Relaxed structures: Ba3SiO

In Ba3SiO, one Si atom in 6 was replaced by N, Ge or As. All runs used one cell of 30 atoms, in which the atoms and the lattice relaxed.

Ba3SiO (Imma), relaxed in GAM (VASP):
{"group": "Imma", "cell": {"a": 7.696, "b": 10.934, "c": 7.639}, "sites": [["Ba", "4e", 0, 0.25, 0.0781], ["Ba", "8g", 0.25, 0.0406, 0.75], ["O", "4a", 0, 0, 0], ["Si", "4e", 0, 0.25, 0.5129]]}

N substituting for Si in Ba3SiO (Imma), 1 in 6, relaxed in r2SCAN (our DFT code):
{"group": "Imm2", "cell": {"a": 10.653, "b": 22.913, "c": 7.365}, "sites": [["Ba", "2a", 0, 0, 0.0717], ["Ba", "2b", 0, 0.5, 0.8281], ["Ba", "4d", 0, 0.1824, 0.8293], ["Ba", "4d", 0, 0.3471, 0.181], ["Ba", "8e", 0.181, 0.0728, 0.5367], ["Ba", "8e", 0.2117, 0.4083, 0.5361], ["Ba", "8e", 0.2133, 0.2379, 0.4585], ["N", "2a", 0, 0, 0.6926], ["O", "4c", 0.2401, 0, 0.253], ["O", "8e", 0.2456, 0.1654, 0.7474], ["Si", "2b", 0, 0.5, 0.2787], ["Si", "4d", 0, 0.1555, 0.2571], ["Si", "4d", 0, 0.3266, 0.7369]]}

N substituting for Si in Ba3SiO (Imma), 1 in 6, relaxed in PBEsol (our DFT code):
{"group": "Imm2", "cell": {"a": 10.489, "b": 22.612, "c": 7.256}, "sites": [["Ba", "2a", 0, 0, 0.0714], ["Ba", "2b", 0, 0.5, 0.8298], ["Ba", "4d", 0, 0.1827, 0.8303], ["Ba", "4d", 0, 0.3475, 0.1797], ["Ba", "8e", 0.1808, 0.0726, 0.5381], ["Ba", "8e", 0.2118, 0.4083, 0.5364], ["Ba", "8e", 0.213, 0.2378, 0.4572], ["N", "2a", 0, 0, 0.6909], ["O", "4c", 0.2401, 0, 0.2528], ["O", "8e", 0.246, 0.1654, 0.7472], ["Si", "2b", 0, 0.5, 0.2806], ["Si", "4d", 0, 0.1551, 0.2581], ["Si", "4d", 0, 0.3261, 0.7349]]}

N substituting for Si in Ba3SiO (Imma), 1 in 6, relaxed in GAM (VASP):
{"group": "Imm2", "cell": {"a": 10.896, "b": 23.223, "c": 7.466}, "sites": [["Ba", "2a", 0, 0, 0.1626], ["Ba", "2b", 0, 0.5, 0.9495], ["Ba", "4d", 0, 0.1564, 0.822], ["Ba", "4d", 0, 0.3192, 0.1668], ["Ba", "8e", 0.1817, 0.4254, 0.4709], ["Ba", "8e", 0.2074, 0.0908, 0.4664], ["Ba", "8e", 0.2119, 0.2602, 0.5336], ["N", "2b", 0, 0.5, 0.3143], ["O", "4c", 0.2442, 0.5, 0.7486], ["O", "8e", 0.2458, 0.3345, 0.2505], ["Si", "2a", 0, 0, 0.7166], ["Si", "4d", 0, 0.1734, 0.2616], ["Si", "4d", 0, 0.3406, 0.7366]]}

Ge substituting for Si in Ba3SiO (Imma), 1 in 6, relaxed in r2SCAN (our DFT code):
{"group": "Imm2", "cell": {"a": 10.783, "b": 22.691, "c": 7.576}, "sites": [["Ba", "2a", 0, 0, 0.1705], ["Ba", "2b", 0, 0.5, 0.8296], ["Ba", "4d", 0, 0.1669, 0.8296], ["Ba", "4d", 0, 0.3333, 0.1705], ["Ba", "8e", 0.2085, 0.4166, 0.5], ["Ba", "8e", 0.2087, 0.25, 0.5002], ["Ba", "8e", 0.209, 0.0835, 0.4997], ["Ge", "2a", 0, 0, 0.7379], ["O", "4c", 0.2499, 0.5, 0.7499], ["O", "8e", 0.25, 0.3333, 0.2501], ["Si", "2b", 0, 0.5, 0.2616], ["Si", "4d", 0, 0.1667, 0.2618], ["Si", "4d", 0, 0.3333, 0.7385]]}

Ge substituting for Si in Ba3SiO (Imma), 1 in 6, relaxed in PBEsol (our DFT code):
{"group": "Imm2", "cell": {"a": 10.616, "b": 22.375, "c": 7.467}, "sites": [["Ba", "2a", 0, 0, 0.1709], ["Ba", "2b", 0, 0.5, 0.8299], ["Ba", "4d", 0, 0.167, 0.8299], ["Ba", "4d", 0, 0.3332, 0.1704], ["Ba", "8e", 0.2088, 0.4167, 0.4999], ["Ba", "8e", 0.209, 0.25, 0.5001], ["Ba", "8e", 0.2095, 0.0836, 0.4994], ["Ge", "2a", 0, 0, 0.737], ["O", "4c", 0.2499, 0.5, 0.75], ["O", "8e", 0.2499, 0.3333, 0.2501], ["Si", "2b", 0, 0.5, 0.2628], ["Si", "4d", 0, 0.1667, 0.2629], ["Si", "4d", 0, 0.3333, 0.7376]]}

Ge substituting for Si in Ba3SiO (Imma), 1 in 6, relaxed in GAM (VASP):
{"group": "Imm2", "cell": {"a": 10.927, "b": 23.153, "c": 7.668}, "sites": [["Ba", "2a", 0, 0, 0.1852], ["Ba", "2b", 0, 0.5, 0.8252], ["Ba", "4d", 0, 0.1663, 0.8252], ["Ba", "4d", 0, 0.3317, 0.1749], ["Ba", "8e", 0.2102, 0.2513, 0.5053], ["Ba", "8e", 0.2104, 0.4174, 0.496], ["Ba", "8e", 0.2151, 0.085, 0.4946], ["Ge", "2a", 0, 0, 0.7415], ["O", "4c", 0.2488, 0.5, 0.7497], ["O", "8e", 0.2493, 0.333, 0.2503], ["Si", "2b", 0, 0.5, 0.2597], ["Si", "4d", 0, 0.1673, 0.2624], ["Si", "4d", 0, 0.3342, 0.7397]]}

As substituting for Si in Ba3SiO (Imma), 1 in 6, relaxed in r2SCAN (our DFT code):
{"group": "Imm2", "cell": {"a": 10.748, "b": 22.675, "c": 7.56}, "sites": [["As", "2b", 0, 0.5, 0.2644], ["Ba", "2a", 0, 0, 0.1712], ["Ba", "2b", 0, 0.5, 0.8296], ["Ba", "4d", 0, 0.1676, 0.8263], ["Ba", "4d", 0, 0.3326, 0.1726], ["Ba", "8e", 0.2076, 0.0836, 0.5002], ["Ba", "8e", 0.2094, 0.2495, 0.4974], ["Ba", "8e", 0.2118, 0.4156, 0.5031], ["O", "4c", 0.2473, 0.5, 0.7506], ["O", "8e", 0.2491, 0.3338, 0.2498], ["Si", "2a", 0, 0, 0.738], ["Si", "4d", 0, 0.166, 0.2594], ["Si", "4d", 0, 0.3347, 0.7386]]}

As substituting for Si in Ba3SiO (Imma), 1 in 6, relaxed in PBEsol (our DFT code):
{"group": "Imm2", "cell": {"a": 10.582, "b": 22.361, "c": 7.455}, "sites": [["As", "2a", 0, 0, 0.7349], ["Ba", "2a", 0, 0, 0.1698], ["Ba", "2b", 0, 0.5, 0.8291], ["Ba", "4d", 0, 0.167, 0.8285], ["Ba", "4d", 0, 0.3321, 0.173], ["Ba", "8e", 0.2074, 0.4166, 0.499], ["Ba", "8e", 0.2091, 0.2508, 0.5038], ["Ba", "8e", 0.2118, 0.0845, 0.4964], ["O", "4c", 0.2475, 0, 0.2491], ["O", "8e", 0.2492, 0.1663, 0.7504], ["Si", "2b", 0, 0.5, 0.2616], ["Si", "4d", 0, 0.1658, 0.262], ["Si", "4d", 0, 0.3343, 0.7404]]}

As substituting for Si in Ba3SiO (Imma), 1 in 6, relaxed in GAM (VASP):
{"group": "Imm2", "cell": {"a": 10.915, "b": 23.105, "c": 7.646}, "sites": [["As", "2a", 0, 0, 0.7358], ["Ba", "2a", 0, 0, 0.1748], ["Ba", "2b", 0, 0.5, 0.826], ["Ba", "4d", 0, 0.1676, 0.8256], ["Ba", "4d", 0, 0.3319, 0.1764], ["Ba", "8e", 0.2081, 0.4165, 0.4986], ["Ba", "8e", 0.2108, 0.2509, 0.5044], ["Ba", "8e", 0.2143, 0.085, 0.4951], ["O", "4c", 0.2474, 0, 0.2489], ["O", "8e", 0.2491, 0.1661, 0.7504], ["Si", "2b", 0, 0.5, 0.2612], ["Si", "4d", 0, 0.166, 0.2617], ["Si", "4d", 0, 0.3342, 0.7416]]}
